Relaxed structures from a DFT study of the reaction O-Si(nPr)Cl2* + H2O + H2O → O-Si(nPr)Cl(OH)* + HCl + H2O (co-reactant's ligand exchange; following O-H* + Si(nPr)Cl3 → O-Si(nPr)Cl2* + HCl; the grafted Si is bonded to one O of the surface) on α-cristobalite SiO2(101) with 4.9 single silanols per nm²

They can include metastable forms and reference structures, such as a clean host or a free molecule. Learned potentials proposed many of the starting structures, and made any amorphous part.

A slab (C3Cl2H26O66Si33), relaxed in r2SCAN+rVV10 with the first 40 atoms held:
130
Lattice="12.8567 0 0 -2.0524 12.6918 0 0 0 27.5" pbc="T T F"
H 7.08 2.814 6
H 3.353 5.987 6
H -0.375 9.16 6
H 8.755 12.333 6
H 1.73 0.184 6.474
H 10.859 3.357 6.474
H 7.132 6.53 6.474
H 3.405 9.703 6.474
O 5.86 1.102 7.332
O 2.133 4.275 7.332
O 11.262 7.448 7.332
O 7.535 10.621 7.332
Si 6.589 2.542 7.355
Si 2.862 5.715 7.355
Si -0.866 8.888 7.355
Si 8.264 12.061 7.355
Si 2.254 0.295 7.843
O 9.267 0.518 7.773
Si 11.383 3.467 7.843
O 5.539 3.691 7.773
Si 7.656 6.64 7.843
O 1.812 6.864 7.773
Si 3.929 9.813 7.843
O 10.941 10.037 7.773
O 0 2.816 7.898
O 9.129 5.989 7.898
O 5.402 9.162 7.898
O 1.675 12.335 7.898
Si 5.232 0.017 8.345
O 2.383 1.84 8.29
Si 1.505 3.19 8.345
O 11.512 5.013 8.29
Si 10.634 6.363 8.345
O 7.785 8.186 8.29
Si 6.907 9.536 8.345
O 4.058 11.358 8.29
O 7.806 2.577 8.414
O 4.078 5.75 8.414
O 0.351 8.923 8.414
O 9.481 12.096 8.414
Si 9.105 1.721 8.849
Si 10.776 11.239 8.84
O 10.409 2.673 8.863
Si 5.379 4.892 8.852
O 6.68 5.849 8.863
Si 1.645 8.065 8.853
O 2.954 9.014 8.867
O -0.771 12.186 8.867
O 5.258 0.613 9.849
O 1.57 3.833 9.821
O 10.693 7.011 9.819
O 6.926 10.132 9.85
O 8.904 1.156 10.346
O 5.207 4.305 10.346
O 10.525 10.655 10.32
O 1.401 7.512 10.352
O 0.171 2.105 11.186
O 9.282 5.29 11.192
Si 4.675 0.355 11.332
Si 0.936 3.528 11.267
Si 10.054 6.71 11.261
Si 6.328 9.896 11.331
O 1.873 11.609 11.346
O 5.527 8.493 11.364
O -0.114 4.702 11.623
O 9.02 7.892 11.631
O 3.637 1.534 11.703
O 5.342 11.113 11.709
Si -1.752 10.829 11.814
Si 9.469 1.344 11.851
Si 5.723 4.496 11.871
Si 1.942 7.63 11.871
O -0.289 10.153 11.891
O 10.939 0.695 11.98
O 3.416 6.99 11.952
O 7.207 3.892 12.071
O -1.593 12.382 12.225
Si 12.474 1.067 12.303
O 9.608 2.904 12.256
Si 8.749 4.267 12.337
O 5.818 6.055 12.272
O 5.854 0.386 12.437
O 2.095 3.538 12.392
O 11.216 6.715 12.385
Si 4.919 7.392 12.389
O 2.053 9.173 12.366
O 7.526 9.88 12.428
Si 1.204 10.548 12.358
Si 3.421 2.708 12.803
O 4.705 3.692 12.831
Si -0.34 5.828 12.761
O 0.941 6.812 12.848
Si 8.862 9.033 12.761
O 10.116 10.045 12.821
Si 5.15 12.267 12.838
O 8.463 0.583 12.85
O -0.226 1.79 13.753
O 8.939 4.991 13.79
O 1.162 11.227 13.832
O 4.858 7.935 13.905
H 9.829 4.935 14.165
O -0.7 5.113 14.179
H 8.683 7.37 14.247
O 8.723 8.335 14.231
O 3.108 2.108 14.275
H -0.355 4.222 14.313
O 5.058 11.652 14.326
H 0.415 1.399 14.359
H 5.579 8.425 14.401
H 4.311 11.056 14.582
H 3.778 1.586 14.723
H 3.719 9.005 14.681
H -0.535 8.893 14.822
H 6.255 10.285 15.052
H 7.328 9.163 15.205
O 3.359 9.769 15.18
Si 0.556 10.94 15.309
H 1.091 8.576 15.404
O 6.401 9.384 15.388
Cl -1.254 11.932 15.483
C 0.189 9.158 15.607
H 3.692 9.655 16.076
H 11.295 7.11 16.311
Cl 1.75 11.885 16.685
H 0.053 6.685 16.862
C -0.394 8.806 16.978
C -0.798 7.339 17.057
H -1.262 9.438 17.184
H 0.343 9.032 17.755
H 11.655 7.091 18.04

A slab (C3Cl2H26O66Si33), relaxed in r2SCAN+rVV10 with the first 40 atoms held:
130
Lattice="12.8567 0 0 -2.0524 12.6918 0 0 0 27.5" pbc="T T F"
H 7.08 2.814 6
H 3.353 5.987 6
H -0.375 9.16 6
H 8.755 12.333 6
H 1.73 0.184 6.474
H 10.859 3.357 6.474
H 7.132 6.53 6.474
H 3.405 9.703 6.474
O 5.86 1.102 7.332
O 2.133 4.275 7.332
O 11.262 7.448 7.332
O 7.535 10.621 7.332
Si 6.589 2.542 7.355
Si 2.862 5.715 7.355
Si -0.866 8.888 7.355
Si 8.264 12.061 7.355
Si 2.254 0.295 7.843
O 9.267 0.518 7.773
Si 11.383 3.467 7.843
O 5.539 3.691 7.773
Si 7.656 6.64 7.843
O 1.812 6.864 7.773
Si 3.929 9.813 7.843
O 10.941 10.037 7.773
O 0 2.816 7.898
O 9.129 5.989 7.898
O 5.402 9.162 7.898
O 1.675 12.335 7.898
Si 5.232 0.017 8.345
O 2.383 1.84 8.29
Si 1.505 3.19 8.345
O 11.512 5.013 8.29
Si 10.634 6.363 8.345
O 7.785 8.186 8.29
Si 6.907 9.536 8.345
O 4.058 11.358 8.29
O 7.806 2.577 8.414
O 4.078 5.75 8.414
O 0.351 8.923 8.414
O 9.481 12.096 8.414
Si 5.377 4.892 8.849
Si 1.648 8.063 8.846
Si 10.778 11.24 8.848
Si 9.106 1.719 8.85
O 10.408 2.674 8.863
O 6.678 5.849 8.865
O 2.951 9.02 8.866
O -0.771 12.19 8.865
O 5.232 0.627 9.844
O 1.555 3.84 9.815
O 10.663 6.993 9.833
O 6.942 10.178 9.823
O 8.916 1.138 10.344
O 5.191 4.309 10.346
O 1.442 7.463 10.329
O 10.561 10.683 10.345
O 0.162 2.149 11.248
Si 4.661 0.429 11.34
Si 0.914 3.583 11.266
O 9.255 5.326 11.276
Si 10.045 6.739 11.303
O 5.512 8.543 11.281
Si 6.332 9.942 11.292
O 1.827 11.705 11.416
O -0.13 4.764 11.599
O 3.653 1.639 11.698
O 9.038 7.944 11.672
O 5.326 11.147 11.656
Si 1.987 7.637 11.84
Si 9.475 1.336 11.852
Si 5.737 4.516 11.854
Si -1.737 10.856 11.852
O 10.947 0.696 12.008
O 7.191 3.855 12.045
O 3.468 7.01 11.984
O -0.271 10.187 11.961
O 9.609 2.901 12.233
O 5.875 6.083 12.228
O 2.123 9.203 12.225
Si 12.477 1.089 12.35
Si 4.99 7.426 12.323
O -1.581 12.409 12.282
O 5.877 0.475 12.401
O 2.089 3.626 12.373
Si 8.725 4.249 12.367
O 11.219 6.718 12.415
O 7.511 9.93 12.388
Si 1.245 10.546 12.371
Si 3.412 2.801 12.803
Si -0.306 5.868 12.779
O 0.975 6.865 12.831
Si 8.837 9.096 12.801
O 10.115 10.085 12.849
Si 5.127 12.287 12.786
O 8.462 0.577 12.853
O 4.688 3.804 12.866
O -0.146 1.702 13.841
O 8.814 4.857 13.866
O 5.195 7.94 13.861
O 1.317 11.045 13.91
H 12.424 2.609 14.011
H 4.85 8.806 14.116
O -0.52 5.106 14.185
H 9.687 5.057 14.223
O 4.905 11.496 14.184
O 3.236 2.234 14.306
O 8.682 8.485 14.287
H 2.374 1.865 14.525
H 7.895 7.965 14.468
H 4.244 4.956 14.644
H -0.985 8.931 14.554
H 0.162 5.27 14.898
H 4.344 6.466 14.918
H 4.492 11.945 14.927
O 3.916 5.653 15.225
H 0.21 8.014 15.463
Si 1.451 10.632 15.466
H 2.252 5.651 15.634
C -0.619 8.72 15.564
Cl 2.857 9.14 15.675
H 10.78 7.157 15.9
O 1.321 5.62 15.961
H -0.879 10.81 16.143
C -0.118 10.025 16.209
C 11.134 8.069 16.385
Cl 2.203 12.283 16.425
H 10.277 8.735 16.497
H 1.358 5.127 16.784
H 0.073 9.867 17.277
H 11.502 7.805 17.38

A slab (C3Cl2H26O66Si33), relaxed in r2SCAN+rVV10 with the first 40 atoms held:
130
Lattice="12.8567 0 0 -2.0524 12.6918 0 0 0 27.5" pbc="T T F"
H 7.08 2.814 6
H 3.353 5.987 6
H -0.375 9.16 6
H 8.755 12.333 6
H 1.73 0.184 6.474
H 10.859 3.357 6.474
H 7.132 6.53 6.474
H 3.405 9.703 6.474
O 5.86 1.102 7.332
O 2.133 4.275 7.332
O 11.262 7.448 7.332
O 7.535 10.621 7.332
Si 6.589 2.542 7.355
Si 2.862 5.715 7.355
Si -0.866 8.888 7.355
Si 8.264 12.061 7.355
Si 2.254 0.295 7.843
O 9.267 0.518 7.773
Si 11.383 3.467 7.843
O 5.539 3.691 7.773
Si 7.656 6.64 7.843
O 1.812 6.864 7.773
Si 3.929 9.813 7.843
O 10.941 10.037 7.773
O 0 2.816 7.898
O 9.129 5.989 7.898
O 5.402 9.162 7.898
O 1.675 12.335 7.898
Si 5.232 0.017 8.345
O 2.383 1.84 8.29
Si 1.505 3.19 8.345
O 11.512 5.013 8.29
Si 10.634 6.363 8.345
O 7.785 8.186 8.29
Si 6.907 9.536 8.345
O 4.058 11.358 8.29
O 7.806 2.577 8.414
O 4.078 5.75 8.414
O 0.351 8.923 8.414
O 9.481 12.096 8.414
Si 5.381 4.894 8.85
Si 1.644 8.064 8.845
Si 10.777 11.239 8.849
Si 9.106 1.718 8.853
O 10.409 2.674 8.863
O 6.68 5.851 8.865
O 2.952 9.014 8.869
O -0.772 12.189 8.864
O 5.271 0.616 9.844
O 1.521 3.817 9.835
O 10.669 7.038 9.802
O 6.942 10.168 9.829
O 8.91 1.146 10.347
O 1.408 7.471 10.332
O 10.559 10.667 10.34
O 5.217 4.332 10.358
O 9.331 5.315 11.233
Si 4.681 0.39 11.325
O 0.194 2.127 11.341
Si 0.925 3.563 11.312
Si 10.053 6.764 11.26
O 5.527 8.523 11.286
Si 6.334 9.93 11.301
O 1.823 11.677 11.365
O 8.995 7.92 11.631
O 3.679 1.615 11.652
O -0.107 4.744 11.697
O 5.32 11.13 11.662
Si 1.968 7.642 11.833
Si 9.463 1.334 11.861
Si 5.752 4.546 11.871
Si 11.098 10.84 11.855
O 10.928 0.678 12.004
O 3.442 6.995 11.958
O -0.286 10.178 11.974
O 7.226 3.94 12.085
O 9.601 2.898 12.243
O 5.832 6.103 12.294
O 11.263 6.832 12.328
Si 4.948 7.455 12.341
O 2.094 9.195 12.25
O -1.607 12.385 12.289
O 5.854 0.422 12.43
Si 12.444 1.064 12.413
O 2.132 3.61 12.396
Si 8.782 4.28 12.359
O 7.509 9.919 12.405
Si 1.23 10.555 12.358
Si 3.449 2.75 12.775
Si -0.349 5.918 12.791
Si 8.821 9.05 12.787
O 10.093 10.05 12.839
Si 5.13 12.258 12.815
O 8.435 0.585 12.851
O 4.708 3.782 12.854
O 1.009 6.829 12.864
O 8.966 4.967 13.824
O 5.024 8.167 13.799
O 12.459 1.653 13.911
O 1.328 11.116 13.876
H 2.538 5.906 14.063
O 3.163 2.141 14.24
H 9.871 4.983 14.172
O -0.782 5.348 14.233
O 8.664 8.361 14.237
H 0.319 2.191 14.276
H 3.772 5.025 14.259
H 8.497 7.414 14.271
O 4.923 11.59 14.269
H 4.966 10.632 14.35
H 4.6 7.714 14.535
H -0.948 8.824 14.516
H 3.71 1.444 14.618
H -0.182 4.744 14.732
O 3.085 5.497 14.75
H 1.828 4.191 15.272
O 0.965 3.748 15.408
Si 1.337 10.778 15.455
H 0.231 8.078 15.581
C -0.641 8.739 15.563
Cl 2.808 9.403 15.866
H -1.05 10.857 15.887
H 10.829 7.131 15.975
C -0.259 10.129 16.101
H 0.919 3.534 16.344
C 11.094 8.11 16.379
H 10.199 8.732 16.363
Cl 1.866 12.518 16.415
H -0.162 10.093 17.192
H 11.405 7.977 17.418

A slab (C3Cl2H26O66Si33), relaxed in r2SCAN+rVV10 with the first 40 atoms held:
130
Lattice="12.8567 0 0 -2.0524 12.6918 0 0 0 27.5" pbc="T T F"
H 7.08 2.814 6
H 3.353 5.987 6
H -0.375 9.16 6
H 8.755 12.333 6
H 1.73 0.184 6.474
H 10.859 3.357 6.474
H 7.132 6.53 6.474
H 3.405 9.703 6.474
O 5.86 1.102 7.332
O 2.133 4.275 7.332
O 11.262 7.448 7.332
O 7.535 10.621 7.332
Si 6.589 2.542 7.355
Si 2.862 5.715 7.355
Si -0.866 8.888 7.355
Si 8.264 12.061 7.355
Si 2.254 0.294 7.843
O 9.266 0.518 7.774
Si 11.383 3.467 7.843
O 5.539 3.691 7.774
Si 7.656 6.64 7.843
O 1.812 6.864 7.774
Si 3.929 9.813 7.843
O 10.942 10.037 7.774
O 0 2.816 7.898
O 9.129 5.989 7.898
O 5.402 9.162 7.898
O 1.675 12.335 7.898
Si 5.232 0.017 8.345
O 2.383 1.84 8.29
Si 1.505 3.19 8.345
O 11.512 5.013 8.29
Si 10.634 6.363 8.345
O 7.785 8.186 8.29
Si 6.907 9.536 8.345
O 4.058 11.358 8.29
O 7.806 2.577 8.414
O 4.078 5.75 8.414
O 0.351 8.923 8.414
O 9.48 12.096 8.414
Si 9.107 1.719 8.848
Si 5.379 4.891 8.85
Si 1.652 8.065 8.85
Si 10.774 11.237 8.847
O 10.408 2.675 8.863
O 6.677 5.851 8.865
O 2.952 9.024 8.865
O -0.774 12.187 8.867
O 5.249 0.635 9.843
O 1.51 3.833 9.823
O 10.676 7.015 9.818
O 6.92 10.198 9.815
O 8.924 1.13 10.336
O 5.213 4.291 10.345
O 1.482 7.482 10.345
O 10.533 10.646 10.329
O 9.252 5.349 11.24
Si 4.649 0.416 11.325
O 0.181 2.159 11.337
Si 0.899 3.608 11.298
Si 10.036 6.764 11.274
O 5.531 8.548 11.283
Si 6.302 9.973 11.283
O 1.765 11.717 11.331
O 9.01 7.964 11.615
O 3.659 1.639 11.698
O -0.124 4.797 11.66
O 5.284 11.162 11.659
Si 9.469 1.35 11.846
Si 11.086 10.824 11.836
Si 5.756 4.524 11.852
Si 1.988 7.683 11.869
O -0.303 10.154 11.947
O 10.932 0.695 12.029
O 7.218 3.897 12.093
O 3.468 7.075 12.086
O 9.624 2.918 12.19
O 5.868 6.095 12.191
O 2.105 9.256 12.241
O -1.596 12.379 12.223
Si 1.201 10.584 12.327
O 5.814 0.41 12.44
Si 12.462 1.058 12.383
O 2.124 3.681 12.355
Si 8.769 4.274 12.356
O 11.198 6.786 12.394
Si 5.01 7.453 12.35
O 7.5 9.994 12.363
Si 8.781 9.096 12.75
O 8.421 0.627 12.83
Si 3.416 2.82 12.773
Si -0.338 5.936 12.808
O 0.953 6.922 12.838
Si 5.123 12.295 12.817
O 4.714 3.793 12.867
O 10.087 10.051 12.851
O 8.975 4.908 13.839
O 1.262 11.183 13.837
O 12.563 1.608 13.903
O 5.183 8.013 13.874
O 3.016 2.25 14.249
H 9.861 4.823 14.218
H 6.09 8.181 14.169
O 8.364 8.411 14.165
H 0.588 1.741 14.266
O -0.649 5.313 14.253
O 5.056 11.671 14.298
H -0.764 8.854 14.388
H 8.855 7.639 14.464
H 4.495 10.914 14.496
H 4.388 5.106 14.605
H 3.558 1.588 14.695
H 0.126 4.96 14.776
H 4.253 6.587 14.964
O 3.938 5.705 15.213
H 1.858 3.638 15.283
Si 1.336 10.822 15.41
H 2.25 5.094 15.47
H 0.287 8.041 15.531
C -0.564 8.724 15.457
O 1.485 4.488 15.55
H 10.838 7.138 15.66
Cl 2.909 9.53 15.7
H -1.022 10.799 15.932
C 11.08 8.095 16.13
H 10.213 8.756 16.071
C -0.207 10.081 16.082
Cl 1.807 12.577 16.374
H 11.28 7.899 17.186
H -0.083 9.98 17.166

A slab (C3Cl2H22O64Si33), relaxed in r2SCAN+rVV10 with the first 40 atoms held:
124
Lattice="12.8567 0 0 -2.0524 12.6918 0 0 0 27.5" pbc="T T F"
H 7.08 2.814 6
H 3.353 5.987 6
H -0.375 9.16 6
H 8.755 12.333 6
H 1.73 0.184 6.474
H 10.859 3.357 6.474
H 7.132 6.53 6.474
H 3.405 9.703 6.474
O 5.86 1.102 7.332
O 2.133 4.275 7.332
O 11.262 7.448 7.332
O 7.535 10.621 7.332
Si 6.589 2.542 7.355
Si 2.862 5.715 7.355
Si -0.866 8.888 7.355
Si 8.264 12.061 7.355
Si 2.254 0.294 7.843
O 9.266 0.518 7.774
Si 11.383 3.467 7.843
O 5.539 3.691 7.774
Si 7.656 6.64 7.843
O 1.812 6.864 7.774
Si 3.929 9.813 7.843
O 10.942 10.037 7.774
O 0 2.816 7.898
O 9.129 5.989 7.898
O 5.402 9.162 7.898
O 1.675 12.335 7.898
Si 5.232 0.017 8.345
O 2.383 1.84 8.29
Si 1.505 3.19 8.345
O 11.512 5.013 8.29
Si 10.634 6.363 8.345
O 7.785 8.186 8.29
Si 6.907 9.536 8.345
O 4.058 11.358 8.29
O 7.806 2.577 8.414
O 4.078 5.75 8.414
O 0.351 8.923 8.414
O 9.48 12.096 8.414
Si 9.101 1.717 8.848
Si 1.649 8.066 8.85
O 10.408 2.669 8.865
Si 5.379 4.894 8.85
O 6.682 5.848 8.864
O 2.953 9.019 8.866
Si 10.776 11.239 8.851
O -0.772 12.188 8.865
O 5.254 0.634 9.842
O 1.558 3.807 9.833
O 10.659 6.992 9.834
O 6.972 10.165 9.825
O 8.859 1.133 10.331
O 5.187 4.334 10.35
O 10.555 10.675 10.346
O 1.44 7.499 10.351
O 5.526 8.488 11.235
Si 4.651 0.384 11.318
O 0.146 2.115 11.273
Si 0.93 3.527 11.287
O 9.304 5.277 11.275
Si 10.045 6.715 11.299
Si 6.336 9.89 11.273
O 1.822 11.652 11.298
O -0.111 4.722 11.616
O 5.314 11.091 11.611
O 3.643 1.578 11.71
O 9.017 7.893 11.689
Si 9.434 1.288 11.835
O 10.901 0.629 11.913
Si 5.725 4.52 11.866
Si 1.983 7.66 11.865
Si 11.084 10.845 11.864
O 7.191 3.87 12.028
O 3.458 7.037 12.014
O -0.297 10.191 11.983
O 9.578 2.844 12.247
O 5.843 6.076 12.289
O 2.078 9.213 12.314
Si 1.221 10.581 12.342
O -1.641 12.39 12.313
O 5.833 0.37 12.426
Si 12.399 1.062 12.354
O 2.087 3.554 12.411
Si 8.729 4.215 12.36
O 11.241 6.72 12.396
Si 4.989 7.441 12.352
O 7.488 9.875 12.402
Si -0.297 5.856 12.744
O 8.427 0.513 12.836
Si 3.428 2.746 12.819
O 4.701 3.743 12.837
O 0.972 6.855 12.847
Si 8.82 9.049 12.815
O 10.094 10.039 12.846
Si 5.11 12.201 12.765
O 12.443 1.679 13.846
O 5.189 8.067 13.838
O 1.33 11.236 13.819
O 8.827 4.831 13.859
H 12.429 2.631 13.985
H 5.033 9.01 13.978
O -0.526 5.043 14.143
O 4.922 11.36 14.145
H 9.708 4.962 14.221
O 3.166 2.162 14.301
O 8.688 8.435 14.304
H 7.898 7.919 14.489
H -0.259 8.651 14.612
H 3.892 1.773 14.794
H 4.394 11.742 14.854
H -0.292 5.487 14.963
Si 1.002 11.286 15.393
C -0.295 8.801 15.697
Cl -0.713 12.309 15.729
H 1.855 9.08 15.914
H -1.212 9.363 15.893
H 11.585 6.908 16.096
H 0.52 6.854 16.192
C 0.926 9.611 16.158
Cl 2.551 12.386 16.246
C -0.374 7.453 16.4
H 0.911 9.729 17.247
H -0.425 7.577 17.484

A slab (C3ClH23O65Si33), relaxed in r2SCAN+rVV10 with the first 40 atoms held:
125
Lattice="12.8567 0 0 -2.0524 12.6918 0 0 0 27.5" pbc="T T F"
H 7.08 2.814 6
H 3.353 5.987 6
H -0.375 9.16 6
H 8.755 12.333 6
H 1.73 0.184 6.474
H 10.859 3.357 6.474
H 7.132 6.53 6.474
H 3.405 9.703 6.474
O 5.86 1.102 7.332
O 2.133 4.275 7.332
O 11.262 7.448 7.332
O 7.535 10.621 7.332
Si 6.589 2.542 7.355
Si 2.862 5.715 7.355
Si -0.866 8.888 7.355
Si 8.264 12.061 7.355
Si 2.254 0.295 7.843
O 9.267 0.518 7.773
Si 11.383 3.467 7.843
O 5.539 3.691 7.773
Si 7.656 6.64 7.843
O 1.812 6.864 7.773
Si 3.929 9.813 7.843
O 10.941 10.037 7.773
O 0 2.816 7.898
O 9.129 5.989 7.898
O 5.402 9.162 7.898
O 1.675 12.335 7.898
Si 5.232 0.017 8.345
O 2.383 1.84 8.29
Si 1.505 3.19 8.345
O 11.512 5.013 8.29
Si 10.634 6.363 8.345
O 7.785 8.186 8.29
Si 6.907 9.536 8.345
O 4.058 11.358 8.29
O 7.806 2.577 8.414
O 4.078 5.75 8.414
O 0.351 8.923 8.414
O 9.481 12.096 8.414
Si 10.773 11.237 8.845
Si 9.109 1.721 8.851
O 10.409 2.678 8.863
Si 5.378 4.893 8.853
O 6.681 5.848 8.863
Si 1.649 8.064 8.855
O 2.952 9.021 8.864
O -0.773 12.185 8.868
O 5.245 0.637 9.837
O 1.537 3.82 9.829
O 10.68 7.011 9.818
O 6.915 10.176 9.828
O 10.502 10.654 10.324
O 8.948 1.153 10.355
O 5.196 4.321 10.354
O 1.461 7.489 10.354
O 0.15 2.105 11.248
O 9.242 5.306 11.193
O 5.493 8.49 11.241
Si 4.611 0.389 11.299
Si 0.897 3.543 11.28
Si 10.013 6.729 11.252
Si 6.28 9.904 11.283
O 1.774 11.663 11.284
O -0.147 4.727 11.63
O 8.973 7.912 11.595
O 3.602 1.593 11.666
O 5.265 11.097 11.681
Si 11.05 10.803 11.835
Si 9.446 1.362 11.883
Si 5.693 4.521 11.884
Si 1.941 7.671 11.892
O -0.337 10.146 11.915
O 10.913 0.741 12.133
O 7.171 3.912 12.103
O 3.419 7.069 12.114
O 9.559 2.924 12.275
O 5.805 6.083 12.276
O 2.04 9.232 12.3
Si 1.16 10.582 12.323
O -1.646 12.354 12.259
O 5.794 0.405 12.402
Si 12.472 1.066 12.38
O 2.056 3.577 12.406
Si 8.714 4.295 12.35
O 11.169 6.74 12.382
Si 4.96 7.455 12.378
O 7.457 9.908 12.392
O 8.388 0.59 12.826
Si 3.384 2.738 12.798
O 4.663 3.728 12.843
Si -0.374 5.872 12.755
O 0.902 6.862 12.833
Si 8.763 9.027 12.75
O 10.044 10.015 12.827
Si 5.082 12.271 12.778
O 8.923 5.024 13.798
O 5.144 8.148 13.839
O 1.165 11.246 13.786
O -0.139 1.724 13.85
H 0.776 1.718 14.166
O 3.046 2.092 14.244
H 9.818 4.968 14.162
O -0.738 5.18 14.184
H 8.698 7.364 14.241
H 6.038 8.148 14.204
O 8.445 8.293 14.167
O 4.879 11.675 14.281
H -0.337 4.326 14.377
H 4.745 10.726 14.395
H 3.687 1.503 14.684
H -1.483 11.343 14.859
H -0.299 9.143 15.018
H 3.426 12.598 15.205
Si 1.55 11.433 15.348
H 10.859 8.961 15.446
O 4.562 0.062 15.495
C -1.06 9.429 15.75
C -1.219 10.942 15.842
Cl 2.644 9.775 15.902
H 1.9 0.058 16.405
C 0.029 11.669 16.363
H 10.795 11.178 16.498
H -0.762 9.004 16.711
H 0.251 11.362 17.391

A slab (C3ClH23O65Si33), relaxed in r2SCAN+rVV10 with the first 40 atoms held:
125
Lattice="12.8567 0 0 -2.0524 12.6918 0 0 0 27.5" pbc="T T F"
H 7.08 2.814 6
H 3.353 5.987 6
H -0.375 9.16 6
H 8.755 12.333 6
H 1.73 0.184 6.474
H 10.859 3.357 6.474
H 7.132 6.53 6.474
H 3.405 9.703 6.474
O 5.86 1.102 7.332
O 2.133 4.275 7.332
O 11.262 7.448 7.332
O 7.535 10.621 7.332
Si 6.589 2.542 7.355
Si 2.862 5.715 7.355
Si -0.866 8.888 7.355
Si 8.264 12.061 7.355
Si 2.254 0.295 7.843
O 9.267 0.518 7.773
Si 11.383 3.467 7.843
O 5.539 3.691 7.773
Si 7.656 6.64 7.843
O 1.812 6.864 7.773
Si 3.929 9.813 7.843
O 10.941 10.037 7.773
O 0 2.816 7.898
O 9.129 5.989 7.898
O 5.402 9.162 7.898
O 1.675 12.335 7.898
Si 5.232 0.017 8.345
O 2.383 1.84 8.29
Si 1.505 3.19 8.345
O 11.512 5.013 8.29
Si 10.634 6.363 8.345
O 7.785 8.186 8.29
Si 6.907 9.536 8.345
O 4.058 11.358 8.29
O 7.806 2.577 8.414
O 4.078 5.75 8.414
O 0.351 8.923 8.414
O 9.481 12.096 8.414
Si 10.774 11.238 8.846
Si 9.109 1.721 8.852
O 10.409 2.678 8.863
Si 5.379 4.893 8.853
O 6.681 5.848 8.863
Si 1.649 8.063 8.854
O 2.951 9.021 8.864
O -0.773 12.186 8.867
O 5.244 0.642 9.834
O 1.536 3.821 9.828
O 10.675 7.009 9.819
O 6.917 10.177 9.828
O 1.459 7.481 10.349
O 10.51 10.661 10.329
O 8.947 1.15 10.356
O 5.197 4.325 10.355
O 0.15 2.1 11.244
O 9.245 5.302 11.2
O 5.497 8.487 11.237
Si 4.61 0.391 11.296
Si 0.893 3.542 11.276
Si 10.013 6.727 11.256
Si 6.281 9.903 11.282
O 1.78 11.661 11.276
O -0.154 4.722 11.626
O 8.973 7.909 11.605
O 3.6 1.592 11.669
O 5.261 11.091 11.679
Si 11.056 10.808 11.841
Si 9.442 1.353 11.886
Si 5.694 4.523 11.886
Si 1.943 7.663 11.885
O -0.331 10.153 11.927
O 10.912 0.737 12.135
O 7.17 3.912 12.106
O 3.423 7.063 12.105
O 9.553 2.915 12.28
O 5.808 6.085 12.283
O 2.046 9.225 12.286
Si 1.174 10.58 12.319
O -1.645 12.357 12.275
O 5.796 0.411 12.397
Si 12.469 1.068 12.381
O 2.052 3.579 12.401
Si 8.714 4.29 12.356
O 11.172 6.741 12.382
Si 4.961 7.456 12.374
O 7.457 9.911 12.391
O 8.389 0.573 12.829
Si 3.381 2.742 12.796
O 4.66 3.732 12.841
Si -0.373 5.868 12.752
O 0.907 6.853 12.828
Si 8.763 9.031 12.754
O 10.047 10.015 12.827
Si 5.073 12.264 12.777
O -0.146 1.741 13.848
O 8.925 5.013 13.805
O 5.138 8.16 13.833
O 1.212 11.241 13.778
H 0.774 1.761 14.151
O 3.037 2.106 14.244
H 9.82 4.957 14.167
O -0.736 5.176 14.181
H 6.027 8.14 14.209
O 8.439 8.31 14.176
H 8.718 7.392 14.273
O 4.838 11.656 14.272
H -0.339 4.32 14.373
H 4.789 10.698 14.378
H 3.681 1.528 14.696
H -1.191 10.503 14.856
H 3.394 12.599 15.22
Si 1.477 11.502 15.354
O 4.535 0.094 15.507
H 1.579 0.117 15.782
H 9.971 12.097 15.758
C -1.186 10.766 15.918
Cl 2.412 9.824 16.091
H 9.537 10.423 16.119
C -0.127 11.846 16.181
C 10.269 11.208 16.319
H -0.911 9.853 16.453
H 0.018 11.999 17.255
H 10.223 11.454 17.382
